Relaxed surfaces of MgInNi2 (Fm-3m)

Miller indices refer to the conventional cell with roughly a = 6.1 Å. A slab's termination, or an adsorbate's site, needn't be the most stable one. Unless it was free, the lattice is the bulk crystal's, which may come from another functional.

A (110) slab (4 In, 4 Mg and 8 Ni atoms), relaxed in RPBE:
16
Lattice="4.4265 0 0 0 6.2601 0 0 0 20.9798" pbc="T T F"
In 0 3.13 6.878
Mg 0 0 7.053
Ni 2.213 1.769 7.41
Ni 2.213 4.491 7.41
Ni 0 1.631 9.234
Ni 0 4.629 9.234
In 2.213 0 9.377
Mg 2.213 3.13 9.582
Mg 0 0 11.398
In 0 3.13 11.603
Ni 2.213 1.499 11.745
Ni 2.213 4.761 11.745
Ni 0 1.361 13.57
Ni 0 4.899 13.57
Mg 2.213 3.13 13.927
In 2.213 0 14.101

A (110) slab with N added as an adsorbate (8 In, 8 Mg, 1 N and 16 Ni atoms), relaxed in RPBE with the first 16 atoms held:
33
Lattice="4.4265 6.2601 0 -4.4265 6.2601 0 0 0 20.9798" pbc="T T F"
In 0 3.13 5.628
In 0 9.39 5.628
Mg 0 0 5.803
Mg 0 6.26 5.803
Ni -2.213 4.491 6.16
Ni 2.213 4.491 6.16
Ni -2.213 8.029 6.16
Ni 2.213 8.029 6.16
Ni 0 1.631 7.984
Ni 0 4.629 7.984
Ni 0 7.891 7.984
Ni 0 10.889 7.984
In -2.213 6.26 8.127
In 2.213 6.26 8.127
Mg -2.213 3.13 8.332
Mg 2.213 3.13 8.332
Mg 0 0.022 10.192
Mg 0 6.238 10.192
In 0 3.13 10.321
In 0 9.39 10.334
Ni -2.229 4.75 10.484
Ni 2.229 4.75 10.484
Ni -2.197 7.77 10.484
Ni 2.197 7.77 10.484
Ni 0 7.674 12.333
Ni 0 11.106 12.333
Ni 0 1.371 12.508
Ni 0 4.889 12.508
Mg -2.199 3.13 12.736
Mg 2.199 3.13 12.736
In -2.213 6.26 12.795
In 2.213 6.26 12.795
N 0 3.13 12.918

A (110) slab with O added as an adsorbate (8 In, 8 Mg, 16 Ni and 1 O atoms), relaxed in RPBE with the first 16 atoms held:
33
Lattice="4.4265 6.2601 0 -4.4265 6.2601 0 0 0 20.9798" pbc="T T F"
In 0 3.13 5.628
In 0 9.39 5.628
Mg 0 0 5.803
Mg 0 6.26 5.803
Ni -2.213 4.491 6.16
Ni 2.213 4.491 6.16
Ni -2.213 8.029 6.16
Ni 2.213 8.029 6.16
Ni 0 1.631 7.984
Ni 0 4.629 7.984
Ni 0 7.891 7.984
Ni 0 10.889 7.984
In -2.213 6.26 8.127
In 2.213 6.26 8.127
Mg -2.213 3.13 8.332
Mg 2.213 3.13 8.332
Mg 0 0.006 10.176
Mg 0 6.254 10.176
In 0 3.13 10.316
In 0 9.39 10.344
Ni -2.219 4.717 10.501
Ni 2.219 4.717 10.501
Ni -2.207 7.803 10.501
Ni 2.207 7.803 10.501
Ni 0 7.685 12.339
Ni 0 11.095 12.339
Ni 0 1.276 12.425
Ni 0 4.985 12.425
Mg -2.06 3.13 12.761
Mg 2.06 3.13 12.761
In -2.213 6.26 12.803
In 2.213 6.26 12.803
O 0 3.13 13.103
